Relaxed structures from a DFT study of an O vacancy near the interface of amorphous Al2O3 on amorphous InGaZnO4

They can include metastable forms and reference structures, such as a clean host or a free molecule. Learned potentials proposed many of the starting structures, and made any amorphous part.

A periodic cell (Al104Ga40In40O315Zn40), relaxed in HSE06:
539
Lattice="11 11 0 -11 11 0 0 0 25.6374" pbc="T T T"
O -3.427 9.466 0.216
O 7.584 9.463 0.227
O 0.267 9.91 0.215
O 0.265 20.902 0.23
Ga -2.68 3.745 0.278
Ga -2.71 14.74 0.296
In 2.58 3.953 0.475
In 2.587 14.946 0.472
O -5.305 7.192 0.623
O 5.685 7.203 0.584
Zn -4.111 11.223 0.637
Zn 3.56 11.545 0.644
Zn 6.909 11.222 0.65
Zn -7.462 11.549 0.663
In 3.583 7.532 1.031
In -1.594 9.075 1.039
Ga -5.317 16.321 1.049
O -2.016 5.324 1.06
In -0.042 6.138 1.142
In -7.421 7.514 1.055
O 1.405 7.712 1.083
O -2.033 16.315 1.068
Ga 5.689 16.308 1.059
In -0.052 17.123 1.149
O 1.393 18.7 1.116
In -1.59 20.068 1.051
O -5.157 14.226 1.164
O 5.836 14.229 1.17
O 3.833 5.408 1.256
O 3.835 16.393 1.271
O -1.916 2.686 1.608
Zn -0.009 2.889 1.612
O -7.659 9.807 1.572
O 3.344 9.812 1.564
O -7.938 13.218 1.63
O 3.061 13.207 1.622
O -1.922 13.674 1.606
Zn -0.013 13.88 1.609
O 0.391 0.958 1.722
O 0.392 11.95 1.718
Zn -9.535 9.637 1.819
Zn 1.465 9.645 1.808
O 0.921 4.474 2.18
O 0.911 15.468 2.184
O -5.193 11.287 2.314
O 5.808 11.287 2.315
O -1.338 7.527 2.507
O -2.187 10.55 2.486
O 8.81 10.557 2.485
O -1.341 18.521 2.518
Ga -5.184 13.107 2.559
Ga 5.817 13.108 2.56
O -4.62 5.571 2.848
O -4.627 16.579 2.839
Zn -2.559 5.787 2.912
Zn -2.565 16.79 2.923
O 4.301 7.706 3.049
O -6.705 7.7 3.065
Ga -0.623 11.284 3.08
Ga 10.375 11.287 3.081
In 4.275 9.879 3.447
Ga -8.15 13.022 3.428
Ga 2.85 13.016 3.421
Zn -2.144 2.857 3.514
O 0.418 9.715 3.479
In -6.725 9.878 3.451
Zn -2.144 13.851 3.514
O 0.414 20.717 3.486
O 1.073 6.716 3.687
O 1.073 17.711 3.708
O -3.833 13.043 3.811
O 7.169 13.045 3.809
Ga -0.251 7.969 3.942
O -6.393 13.663 3.875
O 4.605 13.66 3.873
Ga -0.248 18.967 3.946
Ga 1.36 4.872 3.959
Zn -5.995 15.673 3.971
Zn 5.002 15.671 3.97
Ga 1.358 15.867 3.962
In -3.615 10.904 4.128
In 7.385 10.905 4.128
O -8.095 11.344 4.109
O 2.905 11.342 4.112
Zn 2.892 7.115 4.24
O -1.706 4.553 4.256
In -4.988 7.329 4.284
In 6.012 7.333 4.282
O -1.708 15.546 4.256
Zn 2.89 18.114 4.265
O 1.653 3.006 4.368
O -4.972 9.386 4.397
O 6.026 9.389 4.401
O 1.652 14 4.362
O -0.878 1.454 4.479
O -0.879 12.448 4.481
O 3.219 5.181 4.554
O 3.218 16.176 4.559
O -3.115 6.909 5.012
Zn -9.382 10.178 5.028
Zn 1.615 10.172 5.028
O -3.114 17.903 5.008
O -8.022 8.829 5.125
O 2.975 8.822 5.116
O -2.257 10.071 5.509
O 8.748 10.071 5.501
Ga -5.301 13.399 5.504
Ga 5.701 13.402 5.501
O -4.83 15.202 5.522
O 6.171 15.203 5.518
Zn 0.131 2.967 5.675
O -0.382 8.109 5.733
Zn 0.135 13.952 5.671
O -0.375 19.11 5.738
O 0.861 4.917 5.876
In -2.766 5.013 5.948
O -4.432 11.872 5.939
O 6.573 11.876 5.936
O 0.86 15.907 5.881
In -2.76 16.008 5.951
O -5.946 6.844 6.125
O 5.056 6.84 6.119
In 2.791 4.036 6.367
In 2.793 15.032 6.366
In -1.229 11.537 6.488
In 9.774 11.542 6.477
In -2.354 8.229 6.57
O -6.866 13.319 6.587
O 4.141 13.322 6.584
In -2.346 19.229 6.566
Zn 0.275 6.545 6.715
O -10.172 10.741 6.723
O 0.821 10.732 6.721
Zn 0.282 17.541 6.714
In -7.131 8.304 6.935
In 3.862 8.295 6.926
O -1.268 2.6 7.03
O -1.262 13.595 7.037
Zn -8.272 11.946 7.129
Zn 2.746 11.941 7.111
O 1.489 2.546 7.193
O 1.496 13.533 7.186
O -6.854 10.401 7.302
O 4.15 10.393 7.288
Zn -5.373 5.406 7.393
O -1.611 6.31 7.367
Zn -5.368 16.398 7.381
O -1.607 17.306 7.363
O 1.726 7.701 7.612
O 1.732 18.702 7.613
In -4.628 10.823 7.675
In 6.371 10.819 7.665
O -3.576 4.442 7.781
O -3.943 8.817 7.817
O 7.064 8.817 7.809
O -3.566 15.43 7.782
Ga 0.819 9.315 7.927
Ga 0.826 20.317 7.922
O 3.99 4.495 7.997
O 3.985 15.496 7.998
O 8.44 11.426 8.138
O -2.557 11.42 8.154
In -2.907 13.555 8.512
In 8.084 13.56 8.493
Ga -6.584 13.72 8.557
Ga 4.415 13.726 8.561
O -0.865 20.061 8.642
O -0.861 9.065 8.671
O -4.915 12.89 8.658
O 6.084 12.893 8.658
In 0.248 3.019 8.827
In 0.25 14.014 8.813
Zn -2.446 5.516 9.011
O -6.807 8.335 9.031
O 4.198 8.329 9.019
Zn -2.435 16.506 9.007
O -7.671 12.176 9.132
O 3.34 12.171 9.114
Ga -7.116 10.232 9.192
Ga 3.889 10.225 9.179
O -5.09 6.117 9.29
O 5.913 6.113 9.274
O -9.027 9.776 9.36
O 1.982 9.775 9.351
O -0.024 1.095 9.567
O -1.573 3.783 9.624
Zn 2.261 7.607 9.579
In 6.295 8.138 9.641
O -0.028 12.094 9.565
O -1.554 14.788 9.635
Zn 2.254 18.596 9.581
In -4.712 8.145 9.653
O -5.303 10.387 9.79
O 5.701 10.382 9.775
O 1.679 3.901 10.015
In -1.626 10.916 9.991
In 9.373 10.915 9.96
O 1.667 14.894 10.021
Ga -1.014 18.899 10.134
O -2.668 7.054 10.235
Ga -1.011 7.907 10.169
Zn -9.332 11.505 10.189
Zn 1.678 11.516 10.15
O -2.671 18.05 10.218
Ga 4.704 5.295 10.372
O 0.498 6.938 10.411
O -6.479 14.438 10.37
O 4.512 14.444 10.376
Ga 4.699 16.302 10.392
O 0.483 17.916 10.39
Zn -4.857 12.24 10.563
Zn 6.14 12.228 10.557
O -2.903 12.493 10.594
O 8.092 12.477 10.59
O 3.222 6.433 10.769
O 3.217 17.441 10.781
Ga 2.873 3.02 11.186
Ga 2.867 14.024 11.2
O -1.251 9.372 11.333
O -1.248 20.37 11.293
In 1.231 5.35 11.607
In 1.185 16.317 11.606
In -1.826 2.836 11.72
O 2.189 12.414 11.73
In -1.794 13.829 11.742
O -8.823 12.429 11.758
O 5.892 8.49 11.95
O -7.634 9.384 11.894
O 3.379 9.352 11.876
O -5.559 5.942 12.047
O 5.449 5.933 12.029
Zn -3.46 6.271 11.983
Ga -6.789 7.531 12.006
Ga 4.23 7.52 11.993
O -5.121 8.494 11.963
Zn -3.453 17.251 11.966
O -0.077 3.734 12.187
O -5.745 12.225 12.247
O 5.27 12.212 12.251
O -0.038 14.665 12.268
O -2.879 4.516 12.412
Zn -6.013 10.341 12.432
Zn 4.984 10.33 12.434
O -2.873 15.501 12.4
O 2.853 4.265 12.508
O 2.846 15.27 12.519
O -0.842 1.153 12.832
O -0.868 12.08 12.816
Ga 0.979 1.298 13.14
Ga -1.209 8.931 13.135
Ga 0.956 12.258 13.079
Ga -1.207 19.911 13.08
O -2.715 7.759 13.224
O -2.704 18.738 13.194
Zn 4.352 4.908 13.449
Ga -8.721 9.137 13.385
Ga 2.282 9.09 13.358
O 0.547 19.278 13.434
O 3.278 7.334 13.53
O 0.539 8.252 13.454
Zn 4.354 15.901 13.456
O 3.265 18.367 13.544
O 0.586 16.6 13.641
O 0.625 5.586 13.69
Ga -5.071 13.042 13.712
Ga 5.945 13.036 13.712
Ga -4.328 8.433 13.779
Ga 6.691 8.427 13.757
O -3.22 13.171 13.798
O 7.796 13.194 13.81
Al -0.004 3.992 13.937
O 1.537 10.734 13.935
O -9.486 10.767 13.996
O -5.121 14.848 14.028
O 5.875 14.836 14.029
Al -3.245 4.065 14.078
O -4.771 10.182 14.092
O 6.254 10.175 14.078
Al -3.231 15.04 14.064
Al 0.078 14.976 14.057
O 1.014 2.633 14.376
O 1.043 13.526 14.354
O 9.473 9.929 14.549
O -1.502 9.924 14.631
Al 0.658 17.965 14.648
Al 0.648 6.961 14.693
In -1.7 12.055 14.808
In 9.307 12.058 14.802
O -1.539 14.786 14.846
O -1.531 3.869 14.857
O -3.508 16.557 15.045
O -3.541 5.581 15.052
O 3.118 9.215 15.123
O -5.267 7.61 15.239
O 5.761 7.589 15.216
O -7.932 9.219 15.162
Al 3.662 7.496 15.346
O 4.144 5.689 15.374
Al -7.366 7.499 15.357
O 5.338 12.44 15.398
O -5.698 12.45 15.389
O 4.129 16.691 15.37
O -0.802 7.218 15.641
O -0.8 18.226 15.583
Al 1.956 10.423 15.674
Al -4.834 10.93 15.691
Al 6.207 10.918 15.679
O 1.99 6.763 15.773
Al -9.084 10.425 15.753
Al -5.149 16.654 15.822
O 1.969 17.75 15.758
O 3.067 3.406 15.886
Al -5.171 5.682 15.852
O 3.094 14.39 15.878
Al -1.187 19.963 15.991
Al 1.382 2.539 16.146
Al 2.486 5.056 16.149
Al -2.375 6.482 16.085
Al -1.161 8.958 16.093
Al 1.431 13.508 16.108
O 0.683 15.251 16.119
Al 2.462 16.035 16.116
Al -2.348 17.473 16.066
O -3.19 11.307 16.23
O 7.85 11.281 16.231
O 2.264 11.978 16.339
O -0.493 1.875 16.434
O 0.694 4.27 16.404
O -2.814 8.243 16.388
O 8.202 8.232 16.362
O 0.486 9.64 16.396
O -8.787 12.011 16.353
Al -6.414 13.747 16.45
O 0.389 20.676 16.444
O -0.448 12.858 16.474
Al 4.611 13.737 16.453
Al -1.169 3.571 16.693
Al -1.148 14.564 16.668
O 5.557 9.736 16.794
O -5.497 9.752 16.811
O -5.236 15.075 16.786
O 5.749 15.091 16.8
Al -4.501 8.223 16.942
Al 6.523 8.197 16.923
O -2.099 5.122 17.212
O -2.898 13.79 17.244
O 8.065 13.775 17.237
O -2.049 16.126 17.201
O -7.065 7.661 17.311
O 3.994 7.671 17.308
O -4.357 6.397 17.372
O -4.323 17.37 17.355
Al -3.716 4.282 17.643
Al -3.696 15.297 17.621
O -8.332 10.147 17.706
O 2.751 10.139 17.726
Al -6.852 9.313 17.85
Al -3.101 12.14 17.785
Al 7.926 12.124 17.785
O 2.592 5.234 17.913
Al 4.232 9.316 17.866
O 2.521 16.21 17.883
O -6.724 12.918 17.956
O 4.314 12.897 17.965
O 1.508 2.553 18.141
Al 1.006 9.562 18.107
O 1.559 13.561 18.086
Al -8.405 12.047 18.196
Al 2.654 12.023 18.178
Al 0.895 20.59 18.171
Al 2.775 6.896 18.366
Al 2.702 17.88 18.352
O -0.745 3.479 18.543
Al 1.112 4.33 18.506
O -0.663 14.5 18.506
O 1.384 7.927 18.59
O -0.805 9.08 18.562
Al -0.102 12.774 18.636
O 1.337 18.94 18.578
O -4.286 8.496 18.723
O 6.774 8.474 18.705
O -4.518 11.531 18.654
O 6.513 11.497 18.654
O -1.667 11.794 18.75
Al 1.159 15.293 18.652
O -0.826 20.111 18.749
Al -0.144 1.79 18.76
O 0.075 5.745 18.846
O 0.885 11.194 18.839
O 9.29 11.786 18.843
O -10.145 11.225 18.894
O 0.13 16.733 18.948
Al -3.812 6.784 19.144
Al -3.777 17.757 19.136
Al -1.56 5.036 19.23
Al -1.529 16.025 19.227
O -3.548 4.732 19.344
O -2.08 6.827 19.337
Al -0.322 7.418 19.266
O -3.53 15.719 19.329
O -2.051 17.799 19.334
Al -0.321 18.432 19.325
Al -5.897 12.486 19.488
Al 5.137 12.455 19.506
O -6.48 9.343 19.635
O 4.616 9.344 19.639
Al -1.526 10.286 19.653
Al -4.637 9.966 19.799
Al 6.491 9.956 19.806
Al 9.243 10.247 19.782
O 3.394 11.8 19.925
O -7.654 11.852 19.904
O 3.507 6.778 19.976
O 3.446 17.744 19.96
O 1.833 4.301 20.32
O -5.065 6.387 20.347
O 5.982 6.378 20.353
O 5.975 13.807 20.447
O 1.891 15.229 20.354
O 0.406 1.918 20.532
O -3.013 10.153 20.499
O 0.457 12.906 20.451
O -5.022 13.794 20.453
Al -6.164 7.766 20.734
Al 4.924 7.777 20.726
Al 0.962 11.191 20.72
O 2.014 9.717 20.823
Al -10.142 11.182 20.769
Al -4.846 15.608 20.782
Al 6.145 15.627 20.783
O -9.031 9.742 20.854
O -5.418 11.345 20.893
O 5.706 11.347 20.912
O -1.227 4.71 20.958
Al 2.955 5.487 21.033
O 0.081 7.449 20.995
Al 3.726 10.332 20.983
Al -7.315 10.419 20.956
O -1.238 15.684 20.96
O -0.573 10.378 21.087
Al 2.952 16.467 21.063
O 0.075 18.455 21.053
O 10.271 10.454 21.181
Al 1.306 3.049 21.45
O 6.358 8.803 21.38
O -4.812 8.78 21.455
Al 1.306 13.991 21.477
O 4.364 4.558 21.622
O 4.38 15.566 21.643
Al 1.611 8.169 21.746
Al 0.073 5.769 21.812
Al -4.405 12.655 21.803
Al 6.636 12.703 21.787
Al 0.057 16.753 21.823
Al 1.63 19.155 21.788
O -7.403 8.298 21.989
O 3.716 8.41 21.953
Al 7.72 9.688 22.04
O 1.867 6.345 22.139
Al -3.418 9.614 22.129
O -2.749 13.339 22.243
O 8.276 13.378 22.229
O 1.831 17.278 22.157
O -3.825 4.862 22.301
O -3.827 15.843 22.303
Al -2.137 4.214 22.398
Al -2.147 15.185 22.398
O 1.014 11.443 22.528
O -8.33 13.443 22.48
O 2.694 13.447 22.497
O 0.496 4.034 22.641
O -10.026 11.414 22.572
O 0.457 14.974 22.638
O -7.16 10.931 22.749
O 3.896 10.958 22.741
Al -0.406 10.241 22.869
Al -6.87 14.344 22.89
Al 4.154 14.343 22.9
Al -0.415 21.225 22.94
O -1.95 9.075 22.984
O -3.998 11.106 23.009
O 7.121 11.15 23.014
O -1.935 20.058 23.024
O -1.206 5.941 23.091
O -5.409 13.368 23.115
O 5.618 13.362 23.117
O -1.209 16.907 23.109
O 0.746 8.848 23.257
Al -8.555 11.85 23.3
Al 2.482 11.846 23.293
O 0.749 19.831 23.292
O 5.045 6.522 23.501
O -5.969 6.487 23.567
Al -6.857 7.95 23.615
Al 4.173 7.996 23.593
Al -4.435 5.771 23.701
Al -5.659 10.86 23.703
Al 5.416 10.897 23.675
Al -4.44 16.772 23.69
Al -1.72 7.462 23.754
Al 8.654 12.672 23.833
Al -1.715 18.436 23.767
Al -2.318 12.707 23.855
O -1.681 3.541 24.181
O -3.42 7.166 24.18
O -5.636 9.154 24.232
O 5.415 9.183 24.193
O -1.011 11.529 24.165
O 9.973 11.526 24.212
O -1.695 14.526 24.194
O -3.409 18.141 24.193
Al 0.098 3.935 24.319
Al 0.088 14.926 24.322
O 2.849 8.096 24.721
O -6.948 14.479 24.656
O 4.072 14.472 24.664
O 2.834 19.056 24.758
Al 1.048 8.401 24.989
O -8.866 11.541 24.964
O 2.145 11.534 24.95
Al -5.296 13.654 25.008
Al 5.725 13.66 25.02
Al 1.044 19.381 25.017
O -4.318 4.614 25.087
Al 6.572 8.236 25.149
O -4.337 15.615 25.079
O 0.999 5.133 25.218
O -0.734 7.668 25.219
Al -4.449 8.226 25.172
O -5.816 11.818 25.207
O 5.216 11.818 25.202
O -3.509 12.962 25.168
O 7.504 12.977 25.173
O 0.997 16.118 25.22
O -0.733 18.646 25.237
O 0.575 2.574 25.326
O 0.568 13.563 25.325
Al 0.426 0.745 25.495
Al 0.438 11.739 25.482
